Relaxed surfaces of TaZrB4 (P6/mmm)

Miller indices refer to the conventional cell with roughly a = 3.1 Å, c = 6.9 Å. A slab's termination, or an adsorbate's site, needn't be the most stable one. Unless it was free, the lattice is the bulk crystal's, which may come from another functional.

A (10-12) slab (20 B, 5 Ta and 5 Zr atoms), relaxed in r2SCAN:
30
Lattice="3.1249 0 0 0 8.7269 0 0 0 24.2848" pbc="T T F"
B 1.562 0.752 7.555
B 0 5.325 7.65
Zr 0 2.737 7.879
B 0 0.179 7.975
B 1.562 4.685 8.031
Ta 1.562 7.083 8.025
B 1.562 3.543 9.658
B 0 7.799 9.651
Zr 1.562 1.026 10.025
Ta 0 5.378 10.037
B 1.562 7.222 10.33
B 0 2.972 10.356
B 0 1.858 11.826
B 1.562 6.097 11.769
Ta 1.562 3.692 12.142
Zr 0 8.055 12.142
B 1.562 1.287 12.516
B 0 5.525 12.459
B 0 4.411 13.928
B 1.562 0.161 13.954
Ta 0 2.005 14.248
Zr 1.562 6.357 14.259
B 1.562 3.84 14.626
B 0 8.311 14.634
Ta 1.562 0.3 16.26
B 1.562 2.698 16.254
B 0 7.204 16.31
Zr 0 4.646 16.406
B 0 2.058 16.634
B 1.562 6.631 16.73

A (11-24) slab (36 B, 9 Ta and 9 Zr atoms), relaxed in r2SCAN:
54
Lattice="5.4125 0 0 0 9.2695 0 0 0 24.3243" pbc="T T F"
B 1.872 1.228 7.583
B 3.54 1.228 7.583
Zr 2.706 3.629 7.584
B 1.851 6.056 7.695
B 3.561 6.056 7.695
Ta 2.706 8.221 7.748
B 0.886 0.139 8.513
B 4.527 0.139 8.513
B 0.893 4.909 8.585
B 4.52 4.909 8.585
Zr 0 2.546 8.664
Ta 0 7.17 8.729
B 1.804 8.388 9.841
B 3.608 8.388 9.841
Zr 2.706 1.498 9.902
B 1.803 3.86 9.862
B 3.61 3.86 9.862
Ta 2.706 6.107 9.917
Zr 0 0.42 10.999
B 0.895 2.792 11.024
B 4.518 2.792 11.024
Ta 0 5.058 10.986
B 0.896 7.315 10.965
B 4.516 7.315 10.965
B 1.797 6.261 12.132
B 3.616 6.261 12.132
B 1.797 1.743 12.192
B 3.616 1.743 12.192
Ta 2.706 4.002 12.162
Zr 2.706 8.637 12.162
Ta 0 2.946 13.338
B 0.895 5.212 13.3
B 4.518 5.212 13.3
Zr 0 7.585 13.325
B 0.896 0.69 13.359
B 4.516 0.69 13.359
Ta 2.706 1.897 14.407
Zr 2.706 6.506 14.422
B 1.803 4.144 14.462
B 3.61 4.144 14.462
B 1.804 8.885 14.484
B 3.608 8.885 14.484
Ta 0 0.834 15.595
B 0.893 3.096 15.74
B 4.52 3.096 15.74
Zr 0 5.459 15.66
B 0.886 7.865 15.812
B 4.527 7.865 15.812
B 1.851 1.948 16.63
B 3.561 1.948 16.63
Ta 2.706 9.053 16.576
Zr 2.706 4.375 16.741
B 1.872 6.777 16.741
B 3.54 6.777 16.741

A (10-13) slab (48 B, 12 Ta and 12 Zr atoms), relaxed in r2SCAN:
72
Lattice="3.1249 0 0 0 21.2395 0 0 0 25.4671" pbc="T T F"
Zr 0 2.467 7.553
B 0 4.875 7.808
B 1.562 15.454 7.922
B 1.562 4.201 8.099
B 0 14.728 8.314
Ta 1.562 6.531 8.518
B 1.562 8.957 8.507
Ta 0 17.071 8.508
B 0 19.507 8.541
B 0 8.302 8.795
B 1.562 18.867 8.874
Zr 1.562 0.137 9.192
Zr 0 10.794 9.204
B 1.562 2.712 9.413
B 0 13.329 9.396
B 1.562 12.639 9.922
B 0 1.992 9.957
Ta 0 4.441 10.149
Ta 1.562 15.036 10.202
B 1.562 17.479 10.249
B 0 6.879 10.251
B 1.562 6.179 10.801
B 0 16.785 10.81
Zr 1.562 8.708 10.983
Zr 0 19.313 11.008
B 1.562 11.249 11.116
B 0 0.603 11.15
B 0 10.546 11.698
B 1.562 21.152 11.731
Ta 1.562 2.335 11.847
Ta 0 12.956 11.875
B 1.562 4.778 11.974
B 0 15.393 12.011
B 0 4.076 12.538
B 1.562 14.693 12.572
Zr 0 6.63 12.73
Zr 1.562 17.228 12.737
B 0 9.165 12.895
B 1.562 19.782 12.929
B 1.562 8.465 13.456
B 0 19.081 13.493
Ta 0 0.284 13.62
Ta 1.562 10.902 13.592
B 0 2.706 13.736
B 1.562 13.313 13.769
B 1.562 2.016 14.317
B 0 12.609 14.351
Zr 1.562 4.545 14.459
Zr 0 15.15 14.484
B 1.562 7.073 14.657
B 0 17.679 14.666
B 0 6.379 15.218
B 1.562 16.979 15.216
Ta 0 8.822 15.265
Ta 1.562 19.418 15.318
B 1.562 0.627 15.51
B 0 11.219 15.545
B 1.562 10.529 16.071
B 0 21.146 16.054
Zr 0 2.482 16.275
Zr 1.562 13.064 16.264
B 0 4.992 16.594
B 1.562 15.557 16.672
B 1.562 4.351 16.926
Ta 0 17.328 16.949
Ta 1.562 6.787 16.959
B 0 14.901 16.96
B 1.562 9.131 17.153
B 0 19.658 17.368
B 0 8.405 17.545
B 1.562 18.983 17.659
Zr 1.562 0.152 17.914

A (0001) slab (8 B, 2 Ta and 2 Zr atoms), relaxed in r2SCAN with the first 6 atoms held:
12
Lattice="3.1249 0 0 -1.5625 2.7063 0 0 0 26.911" pbc="T T F"
B 1.562 0.902 10.785
B 0 1.804 10.785
Zr 0 0 12.565
B 1.562 0.902 14.346
B 0 1.804 14.346
Ta 0 0 15.988
B 1.562 0.902 7.536
B 0 1.804 7.536
Ta 0 0 9.16
B 1.562 0.902 17.636
B 0 1.804 17.636
Zr 0 0 19.31
